Relaxed structures: Ti2Al3

In Ti2Al3, every Ti atom was replaced by V, Mo or W. Each began in the structure of Ti2Al3, and the atoms and the lattice relaxed within its symmetry.

Ti2Al3 (P4/m), relaxed in LDA (GPAW):
{"group": "P4/m", "cell": {"a": 6.211, "c": 3.952}, "sites": [["Al", "1a", 0, 0, 0], ["Al", "1d", 0.5, 0.5, 0.5], ["Al", "4k", 0.1016, 0.6899, 0.5], ["Ti", "4j", 0.1978, 0.3798, 0]]}

Ti2Al3 (P4/m), relaxed in MS-B86bl (VASP):
{"group": "P4/m", "cell": {"a": 6.32, "c": 4.048}, "sites": [["Al", "1a", 0, 0, 0], ["Al", "1d", 0.5, 0.5, 0.5], ["Al", "4k", 0.1016, 0.6904, 0.5], ["Ti", "4j", 0.1982, 0.3807, 0]]}

Ti2Al3 (P4/m), relaxed in LAK (VASP):
{"group": "P4/m", "cell": {"a": 6.322, "c": 4.044}, "sites": [["Al", "1a", 0, 0, 0], ["Al", "1d", 0.5, 0.5, 0.5], ["Al", "4k", 0.1012, 0.6907, 0.5], ["Ti", "4j", 0.1978, 0.3796, 0]]}

Ti2Al3 (P4/m), relaxed in AM05 (SIESTA):
{"group": "P4/m", "cell": {"a": 6.267, "c": 4.0}, "sites": [["Al", "1a", 0, 0, 0], ["Al", "1d", 0.5, 0.5, 0.5], ["Al", "4k", 0.1009, 0.6912, 0.5], ["Ti", "4j", 0.1977, 0.3801, 0]]}

V2Al3 (P4/m), relaxed in LDA (GPAW):
{"group": "P4/m", "cell": {"a": 5.972, "c": 3.867}, "sites": [["Al", "1a", 0, 0, 0], ["Al", "1d", 0.5, 0.5, 0.5], ["Al", "4k", 0.1022, 0.6882, 0.5], ["V", "4j", 0.2001, 0.3828, 0]]}

V2Al3 (P4/m), relaxed in MS-B86bl (VASP):
{"group": "P4/m", "cell": {"a": 6.072, "c": 3.93}, "sites": [["Al", "1a", 0, 0, 0], ["Al", "1d", 0.5, 0.5, 0.5], ["Al", "4k", 0.1015, 0.6888, 0.5], ["V", "4j", 0.2006, 0.3838, 0]]}

V2Al3 (P4/m), relaxed in LAK (VASP):
{"group": "P4/m", "cell": {"a": 6.068, "c": 3.945}, "sites": [["Al", "1a", 0, 0, 0], ["Al", "1d", 0.5, 0.5, 0.5], ["Al", "4k", 0.1013, 0.6896, 0.5], ["V", "4j", 0.1985, 0.3837, 0]]}

Mo2Al3 (P4/m), relaxed in PBEsol (our DFT code):
{"group": "P4/m", "cell": {"a": 6.42, "c": 3.627}, "sites": [["Al", "1a", 0, 0, 0], ["Al", "1d", 0.5, 0.5, 0.5], ["Al", "4k", 0.1051, 0.6667, 0.5], ["Mo", "4j", 0.1934, 0.3508, 0]]}

Mo2Al3 (P4/m), relaxed in LDA (GPAW):
{"group": "P4/m", "cell": {"a": 6.379, "c": 3.6}, "sites": [["Al", "1a", 0, 0, 0], ["Al", "1d", 0.5, 0.5, 0.5], ["Al", "4k", 0.1053, 0.6662, 0.5], ["Mo", "4j", 0.1934, 0.3505, 0]]}

Mo2Al3 (P4/m), relaxed in MS-B86bl (VASP):
{"group": "P4/m", "cell": {"a": 6.462, "c": 3.646}, "sites": [["Al", "1a", 0, 0, 0], ["Al", "1d", 0.5, 0.5, 0.5], ["Al", "4k", 0.1052, 0.6672, 0.5], ["Mo", "4j", 0.1931, 0.3513, 0]]}

Mo2Al3 (P4/m), relaxed in LAK (VASP):
{"group": "P4/m", "cell": {"a": 6.477, "c": 3.685}, "sites": [["Al", "1a", 0, 0, 0], ["Al", "1d", 0.5, 0.5, 0.5], ["Al", "4k", 0.1055, 0.6678, 0.5], ["Mo", "4j", 0.192, 0.3511, 0]]}

Mo2Al3 (P4/m), relaxed in HSE06 (our DFT code):
{"group": "P4/m", "cell": {"a": 6.424, "c": 3.625}, "sites": [["Al", "1a", 0, 0, 0], ["Al", "1d", 0.5, 0.5, 0.5], ["Al", "4k", 0.1068, 0.6664, 0.5], ["Mo", "4j", 0.1911, 0.3509, 0]]}

Mo2Al3 (P4/m), relaxed in AM05 (SIESTA):
{"group": "P4/m", "cell": {"a": 6.401, "c": 3.646}, "sites": [["Al", "1a", 0, 0, 0], ["Al", "1d", 0.5, 0.5, 0.5], ["Al", "4k", 0.1036, 0.6695, 0.5], ["Mo", "4j", 0.1943, 0.3519, 0]]}

W2Al3 (P4/m), relaxed in PBEsol (our DFT code):
{"group": "P4/m", "cell": {"a": 6.017, "c": 4.143}, "sites": [["Al", "1a", 0, 0, 0], ["Al", "1d", 0.5, 0.5, 0.5], ["Al", "4k", 0.1014, 0.6929, 0.5], ["W", "4j", 0.1973, 0.3852, 0]]}

W2Al3 (P4/m), relaxed in LDA (GPAW):
{"group": "P4/m", "cell": {"a": 5.975, "c": 4.112}, "sites": [["Al", "1a", 0, 0, 0], ["Al", "1d", 0.5, 0.5, 0.5], ["Al", "4k", 0.1016, 0.6927, 0.5], ["W", "4j", 0.1972, 0.3848, 0]]}

W2Al3 (P4/m), relaxed in MS-B86bl (VASP):
{"group": "P4/m", "cell": {"a": 6.039, "c": 4.167}, "sites": [["Al", "1a", 0, 0, 0], ["Al", "1d", 0.5, 0.5, 0.5], ["Al", "4k", 0.1012, 0.6935, 0.5], ["W", "4j", 0.1977, 0.3878, 0]]}

W2Al3 (P4/m), relaxed in LAK (VASP):
{"group": "P4/m", "cell": {"a": 6.03, "c": 4.199}, "sites": [["Al", "1a", 0, 0, 0], ["Al", "1d", 0.5, 0.5, 0.5], ["Al", "4k", 0.0999, 0.6937, 0.5], ["W", "4j", 0.1977, 0.3841, 0]]}

W2Al3 (P4/m), relaxed in HSE06 (our DFT code):
{"group": "P4/m", "cell": {"a": 5.996, "c": 4.192}, "sites": [["Al", "1a", 0, 0, 0], ["Al", "1d", 0.5, 0.5, 0.5], ["Al", "4k", 0.1012, 0.692, 0.5], ["W", "4j", 0.1965, 0.3828, 0]]}

V2Al3 (P4/m), held on the lattice of Ti2Al3, relaxed in r2SCAN (our DFT code):
{"group": "P4/m", "cell": {"a": 6.291, "c": 4.017}, "sites": [["Al", "1a", 0, 0, 0], ["Al", "1d", 0.5, 0.5, 0.5], ["Al", "4k", 0.1029, 0.6856, 0.5], ["V", "4j", 0.1997, 0.3819, 0]]}

V2Al3 (P4/m), held on the lattice of Ti2Al3, relaxed in PBEsol (our DFT code):
{"group": "P4/m", "cell": {"a": 6.269, "c": 3.993}, "sites": [["Al", "1a", 0, 0, 0], ["Al", "1d", 0.5, 0.5, 0.5], ["Al", "4k", 0.1035, 0.685, 0.5], ["V", "4j", 0.2003, 0.3817, 0]]}

V2Al3 (P4/m), held on the lattice of Ti2Al3, relaxed in LDA (GPAW):
{"group": "P4/m", "cell": {"a": 6.212, "c": 3.952}, "sites": [["Al", "1a", 0, 0, 0], ["Al", "1d", 0.5, 0.5, 0.5], ["Al", "4k", 0.1037, 0.6847, 0.5], ["V", "4j", 0.2, 0.3811, 0]]}

V2Al3 (P4/m), held on the lattice of Ti2Al3, relaxed in MS-B86bl (VASP):
{"group": "P4/m", "cell": {"a": 6.321, "c": 4.047}, "sites": [["Al", "1a", 0, 0, 0], ["Al", "1d", 0.5, 0.5, 0.5], ["Al", "4k", 0.1029, 0.6857, 0.5], ["V", "4j", 0.201, 0.3835, 0]]}

V2Al3 (P4/m), held on the lattice of Ti2Al3, relaxed in LAK (VASP):
{"group": "P4/m", "cell": {"a": 6.321, "c": 4.045}, "sites": [["Al", "1a", 0, 0, 0], ["Al", "1d", 0.5, 0.5, 0.5], ["Al", "4k", 0.1023, 0.6862, 0.5], ["V", "4j", 0.1995, 0.3819, 0]]}

V2Al3 (P4/m), held on the lattice of Ti2Al3, relaxed in HSE06 (our DFT code):
{"group": "P4/m", "cell": {"a": 6.277, "c": 4.027}, "sites": [["Al", "1a", 0, 0, 0], ["Al", "1d", 0.5, 0.5, 0.5], ["Al", "4k", 0.1031, 0.6846, 0.5], ["V", "4j", 0.1971, 0.3828, 0]]}
